Relaxed point defects in BiMg2PO6 (Cmcm)

Each is one defect in a periodic cell, named by the atoms that it adds and removes. Nearby atoms may have rearranged, and its site needn't be the most stable one. Unless it was free, the lattice is the bulk crystal's, which may come from another functional.

Bi in place of one O atom (Bi13Mg24O71P12, charge -1), loosely relaxed in r2SCAN:
120
Lattice="0 0 10.5688 0 11.9396 0 -11.7029 5.9698 0" pbc="T T T"
O -2.754 5.85 0.037
O -7.925 7.348 0.116
O -0.478 6.731 0.649
Bi -10.159 15.193 0.852
Bi -0.226 1.269 1.205
O -6.435 9.053 1.21
P -3.77 2.356 1.286
O -2.428 3.084 1.322
O -4.927 3.342 1.321
Mg -6.229 4.759 1.336
Mg -1.516 4.9 1.315
Mg -9.006 5.749 1.277
Bi -3.951 7.123 1.338
P -7.779 8.371 1.304
O -8.927 9.351 1.296
Mg -2.397 10.634 1.281
Mg -5.437 10.758 1.301
Mg -10.232 10.856 1.3
Bi -7.839 13.113 1.314
O -1.785 8.736 1.484
P -0.444 7.98 1.57
O -1.359 11.835 2.521
O -3.871 13.374 2.532
O -10.395 6.342 2.602
O -7.85 7.472 2.581
O -6.444 11.85 2.642
O -9.191 11.998 2.648
O -0.033 4.494 2.686
O -7.795 4.615 2.697
O -2.622 5.949 2.708
O -5.322 5.978 2.661
O -3.889 10.371 2.687
O -0.185 7.518 3.04
O -6.554 14.709 3.822
Bi -11.527 16.784 3.76
O -0.959 2.499 3.905
O -5.437 8.906 3.949
P -11.608 9.577 3.948
Mg -2.33 12.986 3.889
Mg -5.438 13.065 3.91
P -7.798 15.592 3.922
Bi -3.996 4.8 3.975
Mg -6.309 7.159 3.972
Mg -9.348 7.276 4.024
O -10.195 9.01 3.971
P -4.058 9.554 3.995
Bi -7.823 10.775 3.955
O -9.076 14.757 3.981
O -2.971 8.498 4.142
Mg -10.198 13.115 4.053
Mg -1.662 7.044 4.198
O -0.076 4.439 5.246
O -7.739 4.468 5.243
O -10.288 5.957 5.203
O -3.958 10.489 5.234
O -1.299 11.809 5.157
O -3.867 13.419 5.237
O -5.254 6.059 5.273
O -7.791 7.491 5.341
O -9.164 11.944 5.274
O -6.473 11.972 5.272
O -2.633 5.838 5.383
O -11.68 13.218 5.662
Bi -0.083 1.131 6.497
P -3.799 2.348 6.526
O -4.914 3.387 6.454
Mg -2.361 10.721 6.522
O -2.422 3.003 6.583
Mg -9.327 4.824 6.562
Mg -1.548 4.753 6.65
Mg -6.227 4.855 6.553
P -7.773 8.399 6.605
O -6.505 9.23 6.609
O -9.02 9.259 6.579
Mg -10.216 10.809 6.577
Mg -5.426 10.853 6.616
Bi -7.833 13.117 6.586
Bi -3.871 7.125 6.681
O -1.322 9.069 6.664
P -0.025 8.289 6.807
O -10.48 15.147 6.757
O -1.441 11.984 7.749
O -10.326 6.038 7.826
O -3.955 13.427 7.807
O -7.741 4.516 7.904
O -5.273 5.974 7.925
O -7.781 7.528 7.896
O -9.172 11.946 7.881
O -6.472 12.015 7.907
O -0.04 4.506 7.981
O -2.564 5.907 7.971
O -3.882 10.418 7.966
O -0.014 7.577 8.209
O -8.41 14.353 9.048
O -0.885 2.439 9.143
Mg -9.378 7.245 9.101
Mg -2.368 13.046 9.128
Mg -6.315 7.108 9.248
O -5.227 8.715 9.188
O -10.133 9.015 9.151
P -11.561 9.539 9.205
P -3.936 9.517 9.232
Bi -7.804 10.792 9.222
Mg -5.421 13.128 9.23
Mg -10 13.186 9.222
O -6.071 15.034 9.162
P -7.506 15.575 9.154
Bi -11.663 16.784 9.199
Bi -4.038 4.732 9.262
O -2.718 8.601 9.26
Mg -1.6 6.973 9.377
O -7.716 4.47 10.444
O -0.031 4.307 10.543
O -10.438 6.272 10.461
O -3.932 10.38 10.524
O -1.449 11.844 10.497
O -9.158 11.925 10.534
O -6.422 11.922 10.519
O -3.848 13.479 10.534
O -5.358 5.95 10.557

Bi in place of one O atom (Bi13Mg24O71P12, charge -3), loosely relaxed in r2SCAN:
120
Lattice="0 0 10.5688 0 11.9396 0 -11.7029 5.9698 0" pbc="T T T"
O -2.699 5.887 0.037
O -10.214 6.468 0.095
O -7.761 7.466 0.082
O -0.413 6.689 0.703
Bi -10.246 15.3 0.828
Bi -0.138 1.228 1.181
Mg -2.286 10.572 1.193
P -3.793 2.363 1.277
O -2.506 3.17 1.293
O -5.011 3.277 1.309
Mg -6.211 4.778 1.302
Mg -1.489 4.899 1.304
Bi -3.917 7.144 1.346
P -7.743 8.409 1.315
O -8.896 9.387 1.288
Mg -5.404 10.813 1.315
Mg -10.239 10.864 1.286
Bi -7.869 13.149 1.304
Mg -8.981 5.8 1.432
O -6.412 9.122 1.392
P -0.404 7.937 1.622
O -1.8 8.608 1.588
O -7.898 7.441 2.548
O -1.365 11.77 2.511
O -3.855 13.392 2.537
O -5.317 5.972 2.642
O -6.435 11.913 2.646
O -9.187 11.996 2.637
O -0.013 4.478 2.682
O -7.757 4.634 2.725
O -2.616 5.926 2.703
O -10.434 6.263 2.709
O -3.868 10.337 2.668
O -0.147 7.448 3.087
Bi -11.605 16.733 3.813
O -1.051 2.552 3.902
O -5.41 8.871 3.95
P -11.634 9.55 3.945
Bi -7.795 10.778 3.937
Mg -2.298 12.953 3.87
Mg -5.41 13.099 3.922
O -8.98 14.675 3.878
O -6.468 14.773 3.858
P -7.761 15.589 3.933
Bi -4.016 4.783 3.967
Mg -6.328 7.144 3.951
O -10.24 8.938 3.978
P -4.04 9.533 3.979
Mg -9.405 7.201 4.101
O -2.954 8.477 4.148
Mg -10.169 13.101 4.065
Mg -1.666 7.004 4.181
O -1.325 11.757 5.133
O -0.058 4.43 5.237
O -10.348 5.855 5.233
O -3.949 10.473 5.215
O -7.792 4.431 5.269
O -5.284 6.037 5.26
O -7.81 7.476 5.336
O -9.126 11.957 5.266
O -6.45 11.972 5.265
O -3.847 13.441 5.253
O -2.656 5.825 5.363
O -0.026 7.091 5.681
P -3.848 2.374 6.544
O -5.047 3.32 6.457
O -6.388 9.149 6.521
O -8.879 9.375 6.543
Mg -2.345 10.706 6.503
O -10.394 14.978 6.54
Bi -0.064 1.112 6.6
O -2.544 3.147 6.619
Mg -1.516 4.801 6.632
Mg -6.268 4.869 6.56
P -7.713 8.406 6.586
O -1.269 9.032 6.586
Mg -10.194 10.83 6.567
Mg -5.418 10.837 6.592
Bi -7.808 13.139 6.592
Mg -9.425 4.825 6.682
Bi -3.863 7.15 6.652
P -11.689 14.187 6.735
O -10.183 6.297 7.717
O -1.531 11.986 7.709
O -3.96 13.445 7.822
O -7.74 4.521 7.931
O -5.261 6.023 7.909
O -7.735 7.587 7.896
O -3.913 10.339 7.94
O -9.161 11.989 7.874
O -6.452 12 7.903
O -0.013 4.556 7.958
O -2.513 5.973 7.95
O -11.678 13.562 8.179
O -0.87 2.485 9.08
Mg -9.369 7.26 9.138
O -10.101 9.073 9.104
Mg -2.3 13.029 9.144
O -8.364 14.35 9.082
O -6.04 3.121 9.166
Bi -3.977 4.799 9.236
Mg -6.288 7.188 9.243
O -3.301 8.253 9.236
O -5.616 9.056 9.244
P -4.159 9.517 9.229
P -11.536 9.571 9.171
Bi -0.323 10.263 9.22
Bi -7.8 10.774 9.222
Mg -5.406 13.147 9.229
Mg -9.978 13.217 9.227
P -7.479 15.59 9.179
Mg -1.634 7.132 9.392
O -0.014 4.312 10.521
O -7.684 4.466 10.474
O -5.316 5.981 10.529
O -3.916 10.358 10.508
O -1.372 11.877 10.489
O -9.163 11.952 10.536
O -6.431 11.957 10.528
O -3.838 13.462 10.539

Bi in place of one O atom (Bi13Mg24O71P12, charge +2, atomic moments summing to 0.8 μB), loosely relaxed in r2SCAN:
120
Lattice="0 0 10.5688 0 11.9396 0 -11.7029 5.9698 0" pbc="T T T"
O -5.21 5.93 0.004
O -0.082 7.319 0.014
O -1.364 11.906 0.001
O -3.902 13.38 0.03
O -7.874 7.422 0.084
Bi -0.063 1.161 1.313
P -3.98 2.306 1.316
O -5.353 2.978 1.321
O -2.849 3.325 1.32
Mg -6.122 4.734 1.317
Mg -1.538 4.81 1.315
Mg -8.787 5.932 1.319
Bi -3.901 7.142 1.314
P -0.266 8.139 1.312
P -7.69 8.382 1.316
O -6.288 8.932 1.317
O -1.57 8.906 1.311
O -8.774 9.431 1.317
Mg -5.354 10.657 1.313
Mg -2.394 10.729 1.313
Mg -10.147 10.872 1.313
Bi -7.583 12.988 1.312
Bi -9.746 15.314 1.313
O -7.871 7.422 2.55
O -5.21 5.931 2.628
O -10.343 6.077 2.646
O -0.082 7.32 2.61
O -1.362 11.902 2.623
O -3.899 13.371 2.595
O -7.646 4.634 2.738
O -2.533 5.987 2.651
O -3.866 10.348 2.683
O -11.674 10.433 2.657
O -6.379 11.756 2.658
O -9.108 12.011 2.655
O -9.317 14.962 3.682
O -1.295 2.786 3.946
O -6.859 14.452 3.87
P -7.879 15.573 3.904
P -0.022 3.629 3.964
Bi -3.845 4.796 3.955
Mg -6.238 7.052 3.96
Mg -1.563 7.131 4.027
O -4.87 8.478 4.02
O -10.463 8.745 4.03
P -3.774 9.54 4.003
Bi -7.864 10.776 3.997
Bi -0.065 10.784 4.006
Mg -5.446 13.013 3.967
Mg -10.197 13.094 3.98
Mg -2.398 13.105 3.952
Mg -9.374 7.158 4.06
O -2.381 8.914 4.092
O -0.049 4.53 5.234
O -3.92 10.463 5.242
O -7.858 4.365 5.251
O -10.381 5.937 5.306
O -5.305 5.852 5.283
O -2.612 6.006 5.285
O -7.798 7.449 5.313
O -0.015 7.519 5.317
O -6.485 11.897 5.285
O -9.174 11.993 5.28
O -1.372 11.982 5.272
O -3.919 13.425 5.309
Bi -0.014 1.167 6.6
P -4.034 2.346 6.597
O -5.428 2.977 6.599
O -2.926 3.392 6.598
Mg -6.312 4.714 6.599
Mg -1.591 4.847 6.599
Bi -4.051 7.096 6.6
P -7.74 8.327 6.603
O -6.409 9.063 6.605
O -8.932 9.278 6.606
O -0.809 9.538 6.6
Mg -10.191 10.819 6.598
Mg -5.435 10.765 6.598
Mg -2.37 10.786 6.597
Bi -7.77 13.139 6.597
P -11.528 14.337 6.598
O -10.096 14.874 6.6
Mg -9.357 16.696 6.6
O -7.857 4.368 7.95
O -10.385 5.931 7.894
O -5.304 5.851 7.916
O -2.612 6.004 7.914
O -7.799 7.443 7.889
O -0.015 7.515 7.876
O -6.485 11.897 7.91
O -9.172 11.994 7.915
O -1.374 11.984 7.925
O -3.92 13.422 7.883
O -0.045 4.533 7.965
O -3.921 10.464 7.953
Mg -9.376 7.15 9.141
O -2.38 8.913 9.094
O -1.325 2.81 9.244
P -0.035 3.626 9.231
Bi -3.845 4.793 9.244
Mg -6.238 7.05 9.239
Mg -1.563 7.13 9.168
O -4.869 8.476 9.175
O -10.496 8.716 9.161
P -3.774 9.539 9.191
Bi -7.862 10.776 9.198
Bi -0.07 10.78 9.19
Mg -5.446 13.015 9.227
Mg -10.196 13.095 9.214
Mg -2.401 13.109 9.243
O -6.859 14.452 9.328
P -7.878 15.575 9.296
O -9.317 14.963 9.517
O -7.644 4.633 10.463
O -2.532 5.986 10.546
O -3.865 10.347 10.511
O -11.673 10.425 10.542
O -6.377 11.755 10.535
O -9.108 12.009 10.539
O -10.343 6.066 10.558

Bi in place of one O atom (Bi13Mg24O71P12, charge +4, atomic moments summing to 0.8 μB), loosely relaxed in r2SCAN:
120
Lattice="0 0 10.5688 0 11.9396 0 -11.7029 5.9698 0" pbc="T T T"
O -7.872 7.47 0.036
O -6.422 11.856 0.028
O -1.282 11.938 0.009
O -9.13 12.041 0.019
O -7.659 4.508 0.074
O -10.176 5.808 0.064
O -3.835 13.391 0.068
O -0.146 7.316 0.175
Mg -1.515 4.77 1.135
Bi -4.053 7.221 1.07
O -6.258 8.98 1.248
P -3.975 2.305 1.348
O -5.39 2.877 1.33
Mg -6.011 4.665 1.342
Mg -8.505 5.916 1.323
Bi -11.606 7.021 1.33
P -7.668 8.433 1.269
O -1.583 9.017 1.308
O -8.761 9.463 1.306
Mg -5.373 10.751 1.336
Mg -2.387 10.805 1.339
Mg -10.151 10.878 1.325
Bi -7.669 13.092 1.345
Bi -10.159 15.677 1.276
O -2.938 3.433 1.396
P -0.8 7.744 1.504
O -1.723 6.637 2.133
O -7.806 7.45 2.496
O -0.034 4.424 2.596
O -10.185 5.749 2.588
O -4.849 5.839 2.584
O -3.86 13.363 2.619
O -11.435 13.893 2.619
O -3.881 10.366 2.697
O -6.436 11.847 2.668
O -1.263 11.912 2.667
O -9.16 12.03 2.68
O -7.46 4.797 2.849
O -9.121 14.988 3.639
O -10.656 8.508 3.84
P -0.086 3.57 3.898
Mg -6.206 6.945 3.882
P -7.761 15.658 3.945
O -1.453 2.884 3.976
Mg -9.364 7.058 4.047
O -4.865 8.421 3.967
P -3.803 9.521 3.994
Bi -7.885 10.816 4.005
Mg -5.452 13.02 3.992
Mg -2.391 13.103 3.971
Mg -10.074 13.237 4.016
O -6.638 14.633 3.955
Bi -3.96 4.522 4.096
Mg -1.492 7.2 4.105
O -2.388 8.922 4.11
Bi -0.147 10.705 4.134
O -2.598 5.888 5.026
O -11.646 10.42 5.171
O -7.862 4.413 5.322
O -5.32 5.727 5.253
O -10.425 5.921 5.314
O -7.77 7.423 5.257
O -3.977 10.409 5.251
O -6.488 11.898 5.312
O -9.153 12.048 5.31
O -1.437 11.957 5.31
O -3.947 13.435 5.344
O -0.008 7.465 5.386
Mg -1.54 4.787 6.486
Bi -4.052 7.078 6.481
O -8.895 9.278 6.527
Bi -0.047 1.143 6.629
P -4.076 2.348 6.633
O -3.01 3.453 6.571
P -7.741 8.28 6.562
O -0.853 9.5 6.623
Mg -5.485 10.717 6.609
Mg -10.15 10.817 6.582
Mg -2.451 10.777 6.603
P -11.528 14.326 6.643
O -10.116 14.894 6.598
Mg -9.364 16.705 6.642
O -5.466 2.983 6.669
Mg -6.384 4.711 6.671
O -6.37 8.951 6.661
Bi -7.746 13.143 6.653
O -5.3 5.93 7.85
O -2.579 6.001 7.764
O -7.885 7.375 7.83
O -0.01 4.423 7.886
O -10.479 5.868 7.917
O -3.966 10.389 7.945
O -6.465 11.884 7.948
O -1.466 11.963 7.935
O -11.696 13.509 7.95
O -3.915 13.453 7.923
O -9.178 12 7.951
O -7.901 4.43 8.098
Bi -3.876 4.778 9.105
Mg -9.41 7.038 9.143
Mg -6.289 7.093 9.15
Mg -1.574 7.122 9.117
O -2.347 8.946 9.125
Bi -0.212 10.67 9.127
P -0.097 3.588 9.194
O -10.709 8.488 9.201
P -3.758 9.55 9.221
O -1.495 2.962 9.266
O -4.788 8.413 9.306
Bi -7.862 10.825 9.256
Mg -5.45 13.042 9.274
Mg -10.203 13.095 9.288
Mg -2.386 13.143 9.275
O -6.904 14.428 9.339
P -7.925 15.546 9.402
O -9.36 14.944 9.613
O -2.639 5.981 10.431
O -5.34 5.926 10.515
O -3.858 10.412 10.504
O -11.63 10.455 10.452

Bi in place of one O atom (Bi13Mg24O71P12, charge -2, atomic moments summing to 0.7 μB), loosely relaxed in r2SCAN:
120
Lattice="0 0 10.5688 0 11.9396 0 -11.7029 5.9698 0" pbc="T T T"
O -2.743 5.85 0.038
O -7.883 7.401 0.076
O -0.466 6.711 0.655
Bi -10.157 15.189 0.9
Bi -0.192 1.278 1.202
P -3.793 2.363 1.289
O -2.488 3.145 1.321
O -4.993 3.3 1.324
Mg -6.231 4.768 1.324
Mg -1.505 4.901 1.309
Mg -9.022 5.756 1.316
Bi -3.94 7.132 1.334
P -7.774 8.371 1.299
O -6.43 9.057 1.292
O -8.922 9.353 1.301
Mg -2.344 10.639 1.257
Mg -5.417 10.76 1.302
Mg -10.228 10.857 1.284
Bi -7.828 13.11 1.302
O -1.778 8.695 1.487
P -0.433 7.95 1.585
O -7.881 7.421 2.541
O -1.359 11.821 2.548
O -3.866 13.384 2.542
O -5.318 5.975 2.65
O -10.415 6.289 2.634
O -6.432 11.853 2.643
O -9.183 11.998 2.634
O -0.02 4.492 2.676
O -7.773 4.596 2.713
O -2.619 5.948 2.704
O -3.871 10.359 2.675
O -0.187 7.459 3.046
Bi -11.572 16.769 3.805
O -1.014 2.544 3.906
O -5.404 8.881 3.943
P -11.625 9.577 3.945
Bi -7.819 10.76 3.944
Mg -2.317 12.977 3.901
Mg -5.426 13.062 3.915
O -6.521 14.718 3.871
P -7.78 15.584 3.944
Bi -3.999 4.799 3.97
Mg -6.314 7.15 3.961
Mg -9.377 7.242 4.03
O -10.222 8.982 3.98
P -4.033 9.545 3.984
O -9.037 14.719 3.983
O -2.936 8.499 4.126
Mg -10.191 13.107 4.05
Mg -1.661 7.03 4.196
O -0.068 4.461 5.233
O -10.311 5.933 5.197
O -3.939 10.476 5.225
O -1.306 11.793 5.17
O -7.755 4.473 5.257
O -5.261 6.053 5.269
O -7.805 7.506 5.314
O -9.147 11.95 5.258
O -6.465 11.947 5.263
O -3.875 13.419 5.252
O -2.635 5.84 5.373
O -11.683 13.188 5.665
P -3.83 2.357 6.536
O -4.993 3.347 6.473
Bi -0.072 1.147 6.558
O -2.492 3.075 6.579
Mg -1.535 4.768 6.638
Mg -9.358 4.857 6.597
Mg -6.242 4.869 6.558
P -7.726 8.403 6.585
O -6.404 9.149 6.571
O -8.903 9.357 6.564
Mg -2.342 10.727 6.55
Mg -10.2 10.826 6.568
Mg -5.414 10.83 6.599
Bi -7.814 13.119 6.573
Bi -3.857 7.141 6.675
O -1.345 9.031 6.656
O -10.492 15.138 6.699
P -0.029 8.277 6.79
O -10.279 6.176 7.754
O -1.445 11.985 7.759
O -3.947 13.432 7.818
O -7.729 4.531 7.917
O -5.265 6.004 7.921
O -7.773 7.54 7.875
O -9.16 11.97 7.871
O -6.458 12.001 7.895
O -0.025 4.546 7.962
O -2.548 5.912 7.958
O -3.895 10.388 7.961
O -0.004 7.583 8.203
O -8.405 14.366 9.049
O -0.924 2.508 9.115
Mg -9.39 7.243 9.108
O -10.143 9.027 9.115
Mg -2.329 13.035 9.146
O -6.069 3.096 9.171
Mg -6.321 7.137 9.238
O -2.963 8.424 9.237
O -5.415 8.87 9.228
P -4.031 9.51 9.233
P -11.564 9.567 9.182
Bi -7.794 10.77 9.203
Mg -5.407 13.127 9.225
Mg -9.983 13.198 9.219
P -7.501 15.585 9.163
Bi -4.025 4.75 9.25
Bi -11.685 16.58 9.276
Mg -1.606 6.992 9.374
O -0.014 4.332 10.524
O -7.705 4.471 10.457
O -5.35 5.968 10.545
O -10.397 6.316 10.521
O -3.903 10.366 10.521
O -9.142 11.927 10.524
O -6.411 11.906 10.506
O -1.419 11.912 10.536
O -3.851 13.477 10.542

Bi in place of one Mg atom (Bi13Mg23O72P12, charge +3), loosely relaxed in r2SCAN:
120
Lattice="0 0 10.5688 0 11.9396 0 -11.7029 5.9698 0" pbc="T T T"
O -5.232 5.975 0.01
O -2.536 5.992 0.016
O -7.774 7.546 0.038
O -3.862 13.428 0.023
O -11.551 13.204 0.175
O -1.43 8.876 1.216
Bi -0.022 1.069 1.321
P -4.03 2.319 1.312
O -5.482 2.89 1.321
O -3.036 3.459 1.315
Mg -9.337 4.812 1.323
Mg -6.262 4.824 1.33
Mg -1.694 4.809 1.343
Bi -3.856 7.149 1.346
P -7.874 8.387 1.314
O -9.348 8.978 1.315
O -6.893 9.533 1.311
Mg -2.331 10.661 1.304
Mg -5.382 10.816 1.302
Bi -10.178 10.898 1.283
Bi -7.421 13.319 1.28
O -10.649 15.279 1.311
P -0.038 8.258 1.355
O -7.773 7.546 2.59
O -1.315 11.813 2.635
O -6.379 12.023 2.634
O -3.858 13.413 2.59
O -7.799 4.483 2.677
O -0.096 4.486 2.651
O -10.318 5.995 2.65
O -5.235 5.967 2.657
O -2.534 5.992 2.678
O -3.892 10.437 2.655
O -9.151 11.965 2.666
O -11.663 13.438 2.694
O -1.174 2.676 3.925
O -2.924 8.518 3.934
O -10.338 8.831 3.872
P -4.004 9.583 3.945
Bi -3.884 4.86 4.022
Mg -1.527 7.146 4.011
Mg -9.299 7.155 3.967
Mg -6.242 7.154 3.986
O -5.414 8.965 3.957
P -11.661 9.537 3.99
Bi -7.584 10.734 4.039
Mg -2.334 12.991 3.957
Mg -5.355 13.164 3.994
O -6.707 14.575 3.952
O -9.206 14.853 4.012
P -7.859 15.574 3.978
Bi -11.594 16.719 3.987
Mg -10.149 13.155 4.068
O -7.754 4.515 5.249
O -3.861 10.449 5.222
O -11.683 10.451 5.223
O -10.304 6.014 5.28
O -5.195 6.04 5.301
O -2.5 5.982 5.317
O -7.766 7.537 5.313
O -9.02 11.945 5.258
O -1.291 11.878 5.283
O -6.329 11.968 5.273
O -3.831 13.45 5.308
O -11.655 13.381 5.414
P -3.856 2.387 6.593
O -5.166 3.182 6.607
O -2.632 3.283 6.584
Mg -9.305 4.844 6.607
Mg -1.491 4.84 6.616
Mg -6.219 4.863 6.613
Bi -11.692 7.111 6.606
Bi -3.784 7.18 6.635
P -0.089 8.344 6.648
P -7.92 8.385 6.6
O -9.305 9.021 6.604
O -1.478 8.975 6.595
O -6.854 9.495 6.603
Mg -2.337 10.746 6.597
Mg -10.113 10.809 6.587
Mg -5.346 10.795 6.58
Bi -7.692 13.147 6.581
O -10.688 15.361 6.624
O -10.306 6.013 7.932
O -5.19 6.025 7.937
O -2.484 5.976 7.944
O -7.761 7.526 7.88
O -1.288 11.863 7.916
O -9.024 11.958 7.901
O -6.322 11.983 7.883
O -3.816 13.441 7.87
O -7.759 4.509 7.972
O -3.873 10.443 7.959
O -11.661 10.482 7.988
O -11.69 13.499 7.973
Bi -7.56 10.718 9.105
O -1.179 2.668 9.199
Bi -3.876 4.855 9.231
Mg -9.294 7.148 9.235
Mg -6.243 7.149 9.235
O -2.963 8.483 9.224
O -5.436 8.974 9.226
P -11.661 9.523 9.188
P -4.017 9.573 9.234
Mg -2.335 12.986 9.232
Mg -10.116 13.132 9.171
Mg -5.346 13.165 9.174
O -9.196 14.84 9.228
P -7.854 15.571 9.245
Bi -11.593 16.72 9.23
Mg -1.526 7.142 9.295
O -10.341 8.816 9.309
O -6.697 14.576 9.269
O -7.792 4.484 10.543
O -3.883 10.421 10.524
O -9.074 11.907 10.482
O -6.353 12.011 10.523
O -0.121 4.411 10.56
O -10.314 5.996 10.564
O -1.317 11.833 10.562

Bi in place of one Mg atom (Bi13Mg23O72P12, charge +1), loosely relaxed in r2SCAN:
120
Lattice="0 0 10.5688 0 11.9396 0 -11.7029 5.9698 0" pbc="T T T"
O -5.298 5.915 0.001
O -7.773 7.537 0.036
O -1.35 11.804 0.005
O -6.38 11.917 0.004
O -11.632 13.378 0.042
O -3.861 13.43 0.033
Bi -0.098 1.08 1.319
P -4.014 2.342 1.321
O -5.431 2.941 1.323
O -2.963 3.436 1.322
Mg -6.296 4.756 1.319
Mg -9.363 4.863 1.32
Mg -1.728 4.926 1.317
Bi -4.01 7.217 1.318
P -7.467 8.33 1.317
P -0.04 8.292 1.321
O -6.022 8.802 1.319
O -1.409 8.948 1.332
O -8.267 9.645 1.318
Mg -2.365 10.646 1.321
Bi -10.156 10.699 1.322
Mg -5.372 10.714 1.321
Bi -7.571 13.183 1.321
O -10.617 15.288 1.326
O -5.3 5.919 2.636
O -10.354 6.05 2.642
O -7.776 7.537 2.598
O -1.348 11.805 2.635
O -6.379 11.917 2.637
O -11.628 13.36 2.587
O -3.858 13.429 2.606
O -7.84 4.482 2.677
O -2.641 6.099 2.652
O -3.905 10.415 2.695
O -9.063 12.023 2.684
O -0.463 4.513 2.838
O -10.294 9.044 3.621
Bi -3.865 4.854 3.944
Mg -1.502 7.148 3.94
Mg -9.352 7.252 3.936
O -6.739 14.566 3.94
P -0.02 3.574 3.973
Mg -6.256 7.077 3.999
O -5.085 8.644 4.036
O -2.559 8.787 4.006
P -3.865 9.558 3.992
Bi -7.718 10.786 4.03
Mg -2.36 12.934 3.978
Mg -10.147 13.137 4
Mg -5.396 13.127 3.975
O -9.237 14.853 4.021
P -7.89 15.567 3.971
Bi -11.613 16.72 3.981
O -0.981 2.404 4.075
O -7.783 4.505 5.247
O -3.923 10.47 5.25
O -5.203 5.932 5.292
O -2.497 5.987 5.277
O -10.343 6.081 5.264
O -7.78 7.508 5.313
O -11.689 10.332 5.296
O -1.339 11.792 5.298
O -9.108 11.933 5.292
O -6.412 12.001 5.295
O -11.646 13.428 5.323
O -3.853 13.423 5.319
Bi -0.09 1.14 6.603
P -3.939 2.352 6.605
O -5.297 3.056 6.605
O -2.776 3.33 6.613
Mg -6.242 4.787 6.604
Mg -1.523 4.817 6.604
Mg -9.344 4.902 6.604
Bi -3.829 7.13 6.602
P -0.098 8.329 6.602
P -7.897 8.366 6.603
O -1.501 8.914 6.605
O -9.276 9.024 6.604
O -6.789 9.416 6.604
Mg -2.374 10.669 6.606
Mg -10.165 10.776 6.604
Mg -5.407 10.818 6.606
Bi -7.757 13.153 6.604
O -10.741 15.405 6.603
O -5.2 5.929 7.913
O -2.496 5.993 7.928
O -10.345 6.079 7.942
O -7.778 7.506 7.891
O -11.69 10.332 7.912
O -1.339 11.794 7.912
O -9.108 11.932 7.918
O -6.415 12 7.914
O -11.643 13.421 7.875
O -3.856 13.417 7.888
O -7.782 4.513 7.964
O -3.924 10.471 7.964
O -0.986 2.409 9.141
P -0.02 3.575 9.235
Mg -6.253 7.073 9.206
O -5.059 8.625 9.174
O -2.536 8.807 9.206
P -3.853 9.558 9.22
Bi -7.721 10.784 9.18
Mg -2.362 12.936 9.231
Mg -10.148 13.138 9.206
Mg -5.397 13.126 9.233
O -9.234 14.852 9.179
P -7.889 15.567 9.235
Bi -11.616 16.716 9.226
Bi -3.861 4.851 9.262
Mg -9.35 7.249 9.268
Mg -1.5 7.153 9.262
O -6.736 14.568 9.261
O -10.294 9.04 9.578
O -0.456 4.518 10.369
O -7.841 4.475 10.535
O -3.906 10.412 10.517
O -9.067 12.022 10.522
O -10.353 6.049 10.564
O -2.639 6.102 10.55
